Relaxed structures: I4/mmm BaO2(001) on Pnma BiCuS2(001)

5 cells of BaO2(001) on 3 of BiCuS2(001), with [100] along [010]; the film is strained by +2.7% and −2.2% in the plane and +0.1% along its normal. The learned potential PET-MAD placed the film on the substrate, for up to three pairs of terminations. DFT then relaxed up to 6 Å on each side of the interface, with the rest of the substrate held and the rest of the film rigid, and the same atoms of each slab alone.

The interface (30 Ba, 24 Bi, 24 Cu, 60 O and 48 S atoms), relaxed in r2SCAN+rVV10:
186
Lattice="3.8918 0 0 0 18.536 0 0 0 61.44" pbc="T T F"
S 2.918 5.334 6.785
S 2.918 11.513 6.785
S 2.918 17.691 6.785
Cu 2.921 1.258 7.48
Cu 2.921 7.437 7.48
Cu 2.921 13.616 7.48
S 0.976 2.244 7.96
S 0.976 8.422 7.96
S 0.976 14.601 7.96
Bi 0.972 4.765 8.483
Bi 0.972 10.944 8.483
Bi 0.972 17.122 8.483
Bi 2.916 1.469 10.461
Bi 2.916 7.648 10.461
Bi 2.916 13.827 10.461
S 2.918 3.983 10.937
S 2.918 10.161 10.937
S 2.918 16.34 10.937
Cu 0.973 4.657 11.998
Cu 0.973 10.836 11.998
Cu 0.973 17.015 11.998
S 0.973 0.754 12.113
S 0.973 6.933 12.113
S 0.973 13.112 12.113
S 0.973 3.844 14.13
S 0.973 10.022 14.13
S 0.973 16.201 14.13
Cu 0.973 1.568 14.245
Cu 0.973 7.747 14.245
Cu 0.973 13.925 14.245
S 2.919 0.854 15.295
S 2.919 7.033 15.295
S 2.919 13.212 15.295
Bi 2.919 4.52 15.828
Bi 2.919 10.699 15.828
Bi 2.919 16.877 15.828
Bi 0.973 1.659 17.607
Bi 0.973 7.837 17.607
Bi 0.973 14.016 17.607
S 0.973 5.324 18.14
S 0.973 11.503 18.14
S 0.973 17.682 18.14
Cu 2.919 4.611 19.19
Cu 2.919 10.789 19.19
Cu 2.919 16.968 19.19
S 2.919 2.335 19.305
S 2.919 8.514 19.305
S 2.919 14.692 19.305
S 2.919 5.424 21.322
S 2.919 11.603 21.322
S 2.919 17.782 21.322
Cu 2.919 1.521 21.437
Cu 2.919 7.7 21.437
Cu 2.919 13.879 21.437
S 0.973 2.235 22.487
S 0.973 8.414 22.487
S 0.973 14.592 22.487
Bi 0.973 4.748 23.02
Bi 0.973 10.927 23.02
Bi 0.973 17.105 23.02
Bi 2.919 1.431 24.799
Bi 2.919 7.609 24.799
Bi 2.919 13.788 24.799
S 2.919 3.944 25.332
S 2.919 10.122 25.332
S 2.919 16.301 25.332
Cu 0.973 4.657 26.382
Cu 0.973 10.836 26.382
Cu 0.973 17.015 26.382
S 0.973 0.754 26.497
S 0.973 6.933 26.497
S 0.973 13.112 26.497
S 0.973 3.844 28.514
S 0.973 10.022 28.514
S 0.973 16.201 28.514
Cu 0.973 1.568 28.629
Cu 0.973 7.747 28.629
Cu 0.973 13.925 28.629
S 2.919 0.887 29.701
S 2.919 7.05 29.692
S 2.919 13.24 29.704
Bi 2.919 4.539 30.177
Bi 2.919 10.734 30.183
Bi 2.919 16.919 30.188
Bi 0.976 1.716 32.116
Bi 0.973 7.863 32.06
Bi 0.974 14.077 32.095
S 0.972 5.363 32.687
S 0.97 11.578 32.736
S 0.971 17.742 32.692
Cu 2.918 4.431 33.191
Cu 2.915 10.626 33.19
Cu 2.916 16.832 33.27
S 2.92 8.477 33.722
S 2.923 2.294 33.814
S 2.92 14.663 33.767
O 1.003 9.951 36.138
O 1.002 17.354 36.105
O 1 2.535 36.192
O 1.002 6.211 36.154
O 1.003 13.651 36.192
Ba 2.948 0.674 36.892
Ba 2.947 4.381 36.934
Ba 2.948 8.078 36.94
Ba 2.95 11.803 36.9
Ba 2.949 15.493 36.953
O 1.002 6.225 37.644
O 1.003 9.956 37.626
O 1.004 17.359 37.598
O 1.001 2.523 37.674
O 1.002 13.634 37.677
O 2.949 0.663 39.562
O 2.949 4.383 39.566
O 2.949 8.088 39.566
O 2.949 11.792 39.563
O 2.949 15.513 39.567
Ba 1.003 2.525 40.3
Ba 1.003 6.232 40.3
Ba 1.003 9.945 40.292
Ba 1.003 13.644 40.303
Ba 1.003 17.36 40.294
O 2.949 0.673 41.043
O 2.949 4.38 41.043
O 2.949 8.087 41.043
O 2.949 11.794 41.043
O 2.949 15.502 41.043
O 1.003 2.526 42.964
O 1.003 6.234 42.964
O 1.003 9.941 42.964
O 1.003 13.648 42.964
O 1.003 17.355 42.964
Ba 2.949 0.673 43.709
Ba 2.949 4.38 43.709
Ba 2.949 8.087 43.709
Ba 2.949 11.794 43.709
Ba 2.949 15.502 43.709
O 1.003 2.526 44.454
O 1.003 6.234 44.454
O 1.003 9.941 44.454
O 1.003 13.648 44.454
O 1.003 17.355 44.454
O 2.949 0.673 46.375
O 2.949 4.38 46.375
O 2.949 8.087 46.375
O 2.949 11.794 46.375
O 2.949 15.502 46.375
Ba 1.003 2.526 47.12
Ba 1.003 6.234 47.12
Ba 1.003 9.941 47.12
Ba 1.003 13.648 47.12
Ba 1.003 17.355 47.12
O 2.949 0.673 47.866
O 2.949 4.38 47.866
O 2.949 8.087 47.866
O 2.949 11.794 47.866
O 2.949 15.502 47.866
O 1.003 2.526 49.786
O 1.003 6.234 49.786
O 1.003 9.941 49.786
O 1.003 13.648 49.786
O 1.003 17.355 49.786
Ba 2.944 0.667 50.52
Ba 2.944 4.375 50.52
Ba 2.944 8.082 50.52
Ba 2.944 11.789 50.52
Ba 2.944 15.496 50.52
O 1.001 2.528 51.265
O 1.001 6.235 51.265
O 1.001 9.942 51.265
O 1.001 13.649 51.265
O 1.001 17.357 51.265
O 2.945 0.667 53.161
O 2.945 4.374 53.161
O 2.945 8.081 53.161
O 2.945 11.788 53.161
O 2.945 15.496 53.161
Ba 0.998 2.513 53.896
Ba 0.998 6.22 53.896
Ba 0.998 9.928 53.896
Ba 0.998 13.635 53.896
Ba 0.998 17.342 53.896
O 2.945 0.664 54.655
O 2.945 4.371 54.655
O 2.945 8.079 54.655
O 2.945 11.786 54.655
O 2.945 15.493 54.655

The strained slab of I4/mmm BaO2(001) alone (30 Ba and 60 O atoms), relaxed in r2SCAN+rVV10:
90
Lattice="3.8918 0 0 0 18.536 0 0 0 32" pbc="T T F"
O 1.008 2.527 6.748
O 1.008 6.235 6.748
O 1.008 9.942 6.748
O 1.007 13.649 6.748
O 1.007 17.356 6.748
Ba 2.953 0.673 7.519
Ba 2.954 4.38 7.519
Ba 2.954 8.088 7.519
Ba 2.953 11.795 7.519
Ba 2.953 15.502 7.519
O 1.007 2.529 8.237
O 1.007 6.236 8.237
O 1.007 9.943 8.237
O 1.007 13.65 8.237
O 1.007 17.357 8.237
O 2.954 0.679 10.151
O 2.954 4.386 10.151
O 2.954 8.093 10.151
O 2.954 11.8 10.151
O 2.954 15.507 10.151
Ba 1.008 2.531 10.889
Ba 1.008 6.238 10.889
Ba 1.008 9.945 10.889
Ba 1.008 13.652 10.889
Ba 1.009 17.359 10.889
O 2.955 0.679 11.629
O 2.955 4.386 11.629
O 2.955 8.093 11.629
O 2.955 11.8 11.629
O 2.955 15.508 11.629
O 1.01 2.532 13.549
O 1.01 6.239 13.549
O 1.01 9.947 13.549
O 1.01 13.654 13.549
O 1.01 17.361 13.549
Ba 2.955 0.679 14.295
Ba 2.955 4.386 14.295
Ba 2.955 8.093 14.295
Ba 2.955 11.8 14.295
Ba 2.955 15.508 14.295
O 1.009 2.532 15.04
O 1.009 6.239 15.04
O 1.009 9.947 15.04
O 1.009 13.654 15.04
O 1.009 17.361 15.04
O 2.955 0.679 16.961
O 2.955 4.386 16.961
O 2.955 8.093 16.961
O 2.955 11.8 16.961
O 2.955 15.508 16.961
Ba 1.009 2.533 17.706
Ba 1.009 6.24 17.706
Ba 1.009 9.947 17.706
Ba 1.009 13.654 17.706
Ba 1.009 17.361 17.706
O 2.955 0.679 18.451
O 2.955 4.386 18.451
O 2.955 8.093 18.451
O 2.955 11.8 18.451
O 2.955 15.508 18.451
O 1.01 2.532 20.372
O 1.01 6.239 20.372
O 1.01 9.947 20.372
O 1.01 13.654 20.372
O 1.01 17.361 20.372
Ba 2.95 0.673 21.106
Ba 2.95 4.38 21.106
Ba 2.95 8.088 21.106
Ba 2.95 11.795 21.106
Ba 2.95 15.502 21.106
O 1.007 2.534 21.851
O 1.007 6.241 21.851
O 1.007 9.948 21.851
O 1.007 13.655 21.851
O 1.007 17.363 21.851
O 2.951 0.673 23.747
O 2.951 4.38 23.747
O 2.951 8.087 23.747
O 2.951 11.794 23.747
O 2.951 15.502 23.747
Ba 1.004 2.519 24.482
Ba 1.004 6.226 24.482
Ba 1.004 9.934 24.482
Ba 1.004 13.641 24.482
Ba 1.004 17.348 24.482
O 2.951 0.67 25.241
O 2.951 4.377 25.241
O 2.951 8.085 25.241
O 2.951 11.792 25.241
O 2.951 15.499 25.241
